Relaxed point defects in MgZnSn2As4 (I-4)

Each is one defect in a periodic cell, named by the atoms that it adds and removes. Nearby atoms may have rearranged, and its site needn't be the most stable one. Unless it was free, the lattice is the bulk crystal's, which may come from another functional.

Zn in place of one Sn atom (As24Mg6Sn11Zn7, atomic moments summing to 1.2 μB), relaxed in r2SCAN+rVV10:
48
Lattice="2.9711 -8.9134 -5.9239 2.9711 8.9134 -5.9239 8.9134 -2.9711 5.9239" pbc="T T T"
Zn 5.972 -2.999 -8.946
Sn 8.905 0.007 -8.886
Zn 5.946 2.979 -8.86
As 4.519 -4.37 -7.473
As 7.36 -1.57 -7.466
As 4.532 1.552 -7.419
Sn 5.962 -5.974 -5.974
Mg 8.957 -3.004 -5.995
Sn 5.995 0.019 -5.859
Sn 11.882 0.005 -5.913
Mg 8.879 2.926 -5.859
Mg 3.006 2.998 -5.867
Sn 5.919 5.898 -5.847
As 4.378 -7.358 -4.405
As 7.502 -4.513 -4.44
As 13.444 -4.511 -4.416
As 10.316 -1.454 -4.41
As 4.383 -1.449 -4.399
As 7.425 1.49 -4.282
As 4.465 4.417 -4.295
Zn 8.904 -5.94 -2.996
Sn 5.942 -2.993 -2.963
Zn 8.898 0.014 -2.997
Sn 11.897 -2.97 -2.944
Zn 3.004 -0.013 -2.913
Zn 5.964 2.963 -2.93
Sn 11.88 2.959 -2.933
Zn 8.872 5.942 -2.924
As 4.439 1.503 -1.659
As 7.426 4.445 -1.653
As 10.336 -10.459 -1.543
As 7.479 -7.339 -1.518
As 4.406 -4.539 -1.49
As 10.33 -4.54 -1.535
As 1.556 -1.434 -1.506
As 7.49 -1.424 -1.535
As 10.335 1.389 -1.51
Mg 5.905 0.047 -0.086
Mg 11.882 -5.944 -0.007
Sn 8.906 -2.985 0.023
Mg 0.004 0.01 -0.011
Sn 8.883 3.018 -0.045
As 10.477 -7.479 1.536
As 10.479 -1.556 1.541
As 4.547 -1.504 1.503
As 7.341 1.544 1.482
As 7.338 -4.409 1.556
Sn 8.91 0.015 2.943
